Relaxed crystal structures

Tl4SrCl6 (R-3c), relaxed in r2SCAN+rVV10:
{"group": "R-3c", "cell": {"a": 12.363, "c": 15.342}, "sites": [["Tl", "6a", 0, 0, 0.25], ["Tl", "18e", 0.3718, 0, 0.25], ["Sr", "6b", 0, 0, 0], ["Cl", "36f", 0.0342, 0.2019, 0.3919]]}

Rb4SnCl6 (R-3c), relaxed in r2SCAN+rVV10:
{"group": "R-3c", "cell": {"a": 12.544, "c": 15.669}, "sites": [["Rb", "6a", 0, 0, 0.25], ["Rb", "18e", 0.3784, 0, 0.25], ["Sn", "6b", 0, 0, 0], ["Cl", "36f", 0.0316, 0.1973, 0.3948]]}

K4SnCl6 (R-3c), relaxed in r2SCAN+rVV10:
{"group": "R-3c", "cell": {"a": 12.228, "c": 15.001}, "sites": [["K", "6a", 0, 0, 0.25], ["K", "18e", 0.3804, 0, 0.25], ["Sn", "6b", 0, 0, 0], ["Cl", "36f", 0.0329, 0.2007, 0.3906]]}

Rb3KCdCl6 (R-3c), relaxed in r2SCAN+rVV10:
{"group": "R-3c", "cell": {"a": 12.37, "c": 14.998}, "sites": [["Rb", "18e", 0.3755, 0, 0.25], ["K", "6a", 0, 0, 0.25], ["Cd", "6b", 0, 0, 0], ["Cl", "36f", 0.0269, 0.1855, 0.3964]]}

Rb4CdCl6 (R-3c), relaxed in r2SCAN+rVV10:
{"group": "R-3c", "cell": {"a": 12.319, "c": 15.5}, "sites": [["Rb", "6a", 0, 0, 0.25], ["Rb", "18e", 0.374, 0, 0.25], ["Cd", "6b", 0, 0, 0], ["Cl", "36f", 0.0281, 0.1884, 0.401]]}

Tl4CaCl6 (R-3c), relaxed in r2SCAN+rVV10:
{"group": "R-3c", "cell": {"a": 12.18, "c": 15.302}, "sites": [["Tl", "6a", 0, 0, 0.25], ["Tl", "18e", 0.3734, 0, 0.25], ["Ca", "6b", 0, 0, 0], ["Cl", "36f", 0.0315, 0.1955, 0.397]]}

Cs4CaCl6 (R-3c), relaxed in r2SCAN+rVV10:
{"group": "R-3c", "cell": {"a": 12.896, "c": 16.521}, "sites": [["Cs", "6a", 0, 0, 0.25], ["Cs", "18e", 0.3671, 0, 0.25], ["Ca", "6b", 0, 0, 0], ["Cl", "36f", 0.0231, 0.1839, 0.4037]]}

Cs4VCl6 (R-3c), relaxed in r2SCAN+rVV10:
{"group": "R-3c", "cell": {"a": 12.597, "c": 16.311}, "sites": [["Cs", "6a", 0, 0, 0.25], ["Cs", "18e", 0.3614, 0, 0.25], ["V", "6b", 0, 0, 0], ["Cl", "36f", 0.0177, 0.1727, 0.4105]]}
